Relaxed structures: I41md TaAs(001) on P4/mmm CoPt(001)

5 cells of TaAs(001) on 8 of CoPt(001), with [120] along [110]; the film is strained by −1.7% and −1.7% in the plane and +1.7% along its normal. The learned potential PET-MAD placed the film on the substrate, for up to three pairs of terminations. DFT then relaxed up to 6 Å on each side of the interface, with the rest of the substrate held and the rest of the film rigid, and the same atoms of each slab alone.

The interface (20 As, 32 Co, 32 Pt and 20 Ta atoms), relaxed in r2SCAN+rVV10:
104
Lattice="5.3438 5.3438 0 -5.3438 5.3438 0 0 0 38.4" pbc="T T F"
Co 0 0 6.645
Co -2.672 2.672 6.645
Co 0 2.672 6.645
Co 2.672 2.672 6.645
Co -2.672 5.344 6.645
Co 0 5.344 6.645
Co 2.672 5.344 6.645
Co 0 8.016 6.645
Pt -1.336 1.336 8.5
Pt 1.336 1.336 8.5
Pt -4.008 4.008 8.5
Pt -1.336 4.008 8.5
Pt 1.336 4.008 8.5
Pt 4.008 4.008 8.5
Pt -1.336 6.68 8.5
Pt 1.336 6.68 8.5
Co 0 0 10.356
Co -2.672 2.672 10.356
Co 0 2.672 10.356
Co 2.672 2.672 10.356
Co -2.672 5.344 10.356
Co 0 5.344 10.356
Co 2.672 5.344 10.356
Co 0 8.016 10.356
Pt -1.336 1.336 12.212
Pt 1.336 1.336 12.212
Pt -4.008 4.008 12.212
Pt -1.336 4.008 12.212
Pt 1.336 4.008 12.212
Pt 4.008 4.008 12.212
Pt -1.336 6.68 12.212
Pt 1.336 6.68 12.212
Co 0 0 14.067
Co -2.672 2.672 14.067
Co 0 2.672 14.067
Co 2.672 2.672 14.067
Co -2.672 5.344 14.067
Co 0 5.344 14.067
Co 2.672 5.344 14.067
Co 0 8.016 14.067
Pt -1.325 1.339 15.905
Pt -1.338 4.004 15.914
Pt 1.338 4.007 15.915
Pt 4.004 4.017 15.905
Pt -4.004 6.67 15.907
Pt -1.337 6.68 15.918
Pt 1.339 6.683 15.915
Pt 1.326 9.348 15.904
Co 2.667 2.672 17.743
Co 0.004 5.338 17.713
Co -0.001 0.001 17.826
Co 0.04 2.59 17.777
Co -2.667 2.672 17.755
Co -2.747 5.287 17.774
Co 2.748 5.397 17.775
Co -0.039 8.1 17.772
Pt -1.373 6.643 19.442
Pt -1.293 3.969 19.476
Pt 1.377 4.045 19.46
Pt 1.295 6.719 19.468
Pt 1.323 1.364 19.712
Pt -3.972 4.019 19.728
Pt 3.973 6.665 19.74
Pt -1.322 9.319 19.707
Ta -0.012 10.668 21.749
Ta 1.005 3.15 21.81
Ta -2.186 4.308 21.82
Ta 2.156 6.328 21.814
Ta -1.044 7.495 21.808
As -1.116 2.139 22.839
As 3.178 4.214 22.848
As -0.017 5.324 22.824
As -3.207 6.428 22.848
As 1.082 8.499 22.835
Ta -0.555 3.725 24.815
Ta -3.753 4.787 24.808
Ta 3.724 5.853 24.81
Ta 0.525 6.917 24.815
Ta -2.687 7.993 24.84
As 0.516 1.577 25.822
As 1.588 4.788 25.824
As -1.617 5.853 25.824
As 2.657 7.992 25.823
As -0.545 9.063 25.822
Ta -1.083 2.114 27.789
Ta 3.192 4.252 27.789
Ta -0.015 5.321 27.789
Ta -3.221 6.389 27.789
Ta 1.054 8.527 27.789
As 1.054 3.183 28.799
As -2.153 4.252 28.799
As 2.122 6.389 28.799
As -1.084 7.458 28.799
As -0.015 10.664 28.799
Ta 0.518 1.579 30.813
Ta 1.587 4.785 30.813
Ta -1.619 5.854 30.813
Ta 2.656 7.991 30.813
Ta -0.55 9.06 30.813
As -0.553 3.717 31.793
As -3.759 4.786 31.793
As 3.722 5.854 31.793
As 0.516 6.923 31.793
As -2.69 7.992 31.793

The strained slab of I41md TaAs(001) alone (20 As and 20 Ta atoms), relaxed in r2SCAN+rVV10:
40
Lattice="5.3438 5.3438 0 -5.3438 5.3438 0 0 0 23.04" pbc="T T F"
Ta 1.053 3.177 6.529
Ta -2.153 4.246 6.529
Ta 2.122 6.383 6.529
Ta -1.084 7.452 6.529
Ta -0.015 10.659 6.529
As -1.084 2.109 7.38
As 3.191 4.246 7.38
As -0.016 5.315 7.38
As -3.222 6.384 7.38
As 1.053 8.521 7.38
Ta -0.55 3.712 9.365
Ta -3.756 4.78 9.365
Ta 3.725 5.849 9.365
Ta 0.519 6.918 9.365
Ta -2.687 7.987 9.365
As 0.519 1.574 10.372
As 1.588 4.78 10.372
As -1.619 5.849 10.372
As 2.656 7.987 10.372
As -0.55 9.055 10.372
Ta -1.084 2.108 12.329
Ta 3.191 4.245 12.329
Ta -0.016 5.314 12.329
Ta -3.222 6.383 12.329
Ta 1.053 8.52 12.329
As 1.053 3.176 13.339
As -2.154 4.245 13.339
As 2.122 6.383 13.339
As -1.085 7.451 13.339
As -0.016 10.658 13.339
Ta 0.518 1.573 15.353
Ta 1.586 4.779 15.353
Ta -1.62 5.848 15.353
Ta 2.655 7.985 15.353
Ta -0.551 9.054 15.353
As -0.553 3.711 16.333
As -3.76 4.779 16.333
As 3.721 5.848 16.333
As 0.515 6.917 16.333
As -2.691 7.986 16.333

The interface (20 As, 32 Co, 32 Pt and 20 Ta atoms), relaxed in r2SCAN+rVV10:
104
Lattice="5.3438 5.3438 0 -5.3438 5.3438 0 0 0 38.4" pbc="T T F"
Pt -1.336 1.336 6.755
Pt 1.336 1.336 6.755
Pt -4.008 4.008 6.755
Pt -1.336 4.008 6.755
Pt 1.336 4.008 6.755
Pt 4.008 4.008 6.755
Pt -1.336 6.68 6.755
Pt 1.336 6.68 6.755
Co 0 0 8.61
Co -2.672 2.672 8.61
Co 0 2.672 8.61
Co 2.672 2.672 8.61
Co -2.672 5.344 8.61
Co 0 5.344 8.61
Co 2.672 5.344 8.61
Co 0 8.016 8.61
Pt -1.336 1.336 10.466
Pt 1.336 1.336 10.466
Pt -4.008 4.008 10.466
Pt -1.336 4.008 10.466
Pt 1.336 4.008 10.466
Pt 4.008 4.008 10.466
Pt -1.336 6.68 10.466
Pt 1.336 6.68 10.466
Co 0 0 12.321
Co -2.672 2.672 12.321
Co 0 2.672 12.321
Co 2.672 2.672 12.321
Co -2.672 5.344 12.321
Co 0 5.344 12.321
Co 2.672 5.344 12.321
Co 0 8.016 12.321
Pt -1.336 1.336 14.177
Pt 1.336 1.336 14.177
Pt -4.008 4.008 14.177
Pt -1.336 4.008 14.177
Pt 1.336 4.008 14.177
Pt 4.008 4.008 14.177
Pt -1.336 6.68 14.177
Pt 1.336 6.68 14.177
Co -0.003 2.673 16.014
Co 2.668 2.753 16.037
Co -2.671 5.34 15.985
Co 5.268 5.319 16.034
Co 0.074 5.365 16.035
Co 2.674 7.93 16.039
Co -0.001 8.014 16.03
Co 2.67 5.343 16.071
Pt 1.306 1.345 17.751
Pt -1.31 3.994 17.76
Pt -1.326 6.711 17.785
Pt 1.324 9.314 17.786
Pt 1.337 4.029 17.97
Pt 3.985 4.014 18.009
Pt 1.355 6.669 18.02
Pt 4.002 6.653 17.972
Co -2.677 5.343 19.388
Co 0.004 2.661 19.681
Co -2.549 2.88 19.742
Co -5.113 5.288 19.738
Co -0.24 5.396 19.745
Co -2.796 7.807 19.725
Co -0.007 8.015 19.734
Co 2.661 5.334 20.007
Ta -2.693 5.322 21.718
Ta -0.591 1.109 21.77
Ta 0.555 4.191 21.771
Ta 1.515 7.42 21.755
Ta -1.555 8.56 21.76
As 1.615 2.085 22.767
As -1.656 3.213 22.763
As 2.655 5.319 22.759
As -0.577 6.35 22.769
As 0.537 9.633 22.767
Ta 2.127 3.707 24.73
Ta -1.091 4.784 24.749
Ta -4.294 5.856 24.749
Ta 3.175 6.934 24.728
Ta -0.021 7.992 24.727
As -0.021 2.648 25.743
As -3.232 3.715 25.75
As 4.252 4.788 25.742
As 1.05 5.853 25.741
As -2.154 6.925 25.75
Ta 1.582 2.114 27.711
Ta -1.624 3.182 27.711
Ta 2.651 5.32 27.711
Ta -0.556 6.389 27.711
Ta 0.513 9.595 27.711
As -0.556 1.045 28.721
As 0.513 4.251 28.721
As -2.693 5.32 28.721
As 1.582 7.457 28.721
As -1.624 8.526 28.721
Ta -0.022 2.647 30.735
Ta -3.228 3.716 30.735
Ta 4.253 4.785 30.735
Ta 1.046 5.853 30.735
Ta -2.16 6.922 30.735
As 2.113 3.716 31.715
As -1.093 4.785 31.715
As -4.3 5.854 31.715
As 3.182 6.923 31.715
As -0.025 7.991 31.715
